Relaxed crystal structures

CuAl (C2/m), relaxed in PBE:
{"group": "C2/m", "cell": {"a": 12.123, "b": 4.098, "c": 6.936, "beta": 125}, "sites": [["Cu", "2a", 0, 0, 0], ["Cu", "4i", 0.1088, 0, 0.4458], ["Cu", "4i", 0.258, 0, 0.2751], ["Al", "2d", 0, 0.5, 0.5], ["Al", "4i", 0.1557, 0, 0.8503], ["Al", "4i", 0.3777, 0, 0.7601]]}

TaCuAl (Cmcm), relaxed in PBE:
{"group": "Cmcm", "cell": {"a": 4.965, "b": 8.678, "c": 8.14}, "sites": [["Ta", "8f", 0, 0.3301, 0.0664], ["Al", "4a", 0, 0, 0], ["Al", "4c", 0, 0.8141, 0.25], ["Cu", "8g", 0.2546, 0.0767, 0.25]]}

NbCuAl (Cmcm), relaxed in PBE:
{"group": "Cmcm", "cell": {"a": 4.97, "b": 8.713, "c": 8.178}, "sites": [["Nb", "8f", 0, 0.3296, 0.0668], ["Al", "4a", 0, 0, 0], ["Al", "4c", 0, 0.8137, 0.25], ["Cu", "8g", 0.2546, 0.0763, 0.25]]}

Ta4Co2Cu3Al3 (Amm2), relaxed in PBE:
{"group": "Amm2", "cell": {"a": 7.992, "b": 4.953, "c": 8.552}, "sites": [["Ta", "4c", 0.1814, 0, 0.33], ["Ta", "4c", 0.3004, 0, 0.6609], ["Al", "4c", 0.254, 0, 0.0035], ["Al", "2a", 0, 0, 0.8275], ["Co", "4d", 0, 0.2532, 0.0862], ["Cu", "2b", 0.5, 0, 0.172], ["Cu", "4e", 0.5, 0.2574, 0.9133]]}

Ta4Cu5Al3 (Amm2), relaxed in PBE:
{"group": "Amm2", "cell": {"a": 8.029, "b": 4.972, "c": 8.667}, "sites": [["Ta", "4c", 0.1908, 0, 0.33], ["Ta", "4c", 0.3171, 0, 0.6652], ["Al", "4c", 0.2554, 0, 0.0013], ["Al", "2a", 0, 0, 0.8137], ["Cu", "4d", 0, 0.2543, 0.0752], ["Cu", "2b", 0.5, 0, 0.1711], ["Cu", "4e", 0.5, 0.2576, 0.9125]]}

Ta4Cu3Be2Al3 (Amm2), relaxed in PBE:
{"group": "Amm2", "cell": {"a": 7.859, "b": 4.988, "c": 8.49}, "sites": [["Ta", "4c", 0.184, 0, 0.331], ["Ta", "4c", 0.3131, 0, 0.6617], ["Be", "4c", 0.2457, 0, 0.0086], ["Al", "2a", 0, 0, 0.828], ["Cu", "4d", 0, 0.251, 0.081], ["Cu", "2b", 0.5, 0, 0.1607], ["Al", "4e", 0.5, 0.2538, 0.9103]]}

Ta4Cu3Al3Si2 (Amm2), relaxed in PBE:
{"group": "Amm2", "cell": {"a": 8.219, "b": 4.961, "c": 8.444}, "sites": [["Ta", "4c", 0.1888, 0, 0.331], ["Ta", "4c", 0.3128, 0, 0.6607], ["Si", "4c", 0.2413, 0, 0.0069], ["Al", "2a", 0, 0, 0.8139], ["Cu", "4d", 0, 0.2531, 0.0739], ["Cu", "2b", 0.5, 0, 0.1575], ["Al", "4e", 0.5, 0.2559, 0.905]]}

Ta6Cu5Al5Si2 (C2/m), relaxed in PBE:
{"group": "C2/m", "cell": {"a": 8.546, "b": 4.976, "c": 12.529, "beta": 102.7}, "sites": [["Ta", "4i", 0.0418, 0, 0.1224], ["Ta", "4i", 0.7375, 0, 0.2066], ["Ta", "4i", 0.8174, 0, 0.4566], ["Cu", "2b", 0, 0.5, 0], ["Al", "4e", 0.25, 0.25, 0], ["Si", "4i", 0.4036, 0, 0.1736], ["Al", "4i", 0.2612, 0, 0.3335], ["Cu", "8j", 0.5222, 0.254, 0.3327], ["Al", "2d", 0, 0.5, 0.5]]}

Ta4Cu3Al3Si2 (Pm), relaxed in PBE:
{"group": "Pm", "cell": {"a": 4.899, "b": 8.146, "c": 4.994, "beta": 120.32}, "sites": [["Ta", "2c", 0.331, 0.1886, 0.662], ["Ta", "2c", 0.6811, 0.3132, 0.3445], ["Al", "2c", 0.0012, 0.2415, 0.0057], ["Si", "1a", 0.8167, 0, 0.6266], ["Cu", "1a", 0.3367, 0, 0.1562], ["Cu", "1a", 0.8258, 0, 0.1582], ["Si", "1b", 0.1972, 0.5, 0.359], ["Cu", "1b", 0.6851, 0.5, 0.8453], ["Al", "1b", 0.1934, 0.5, 0.8416]]}
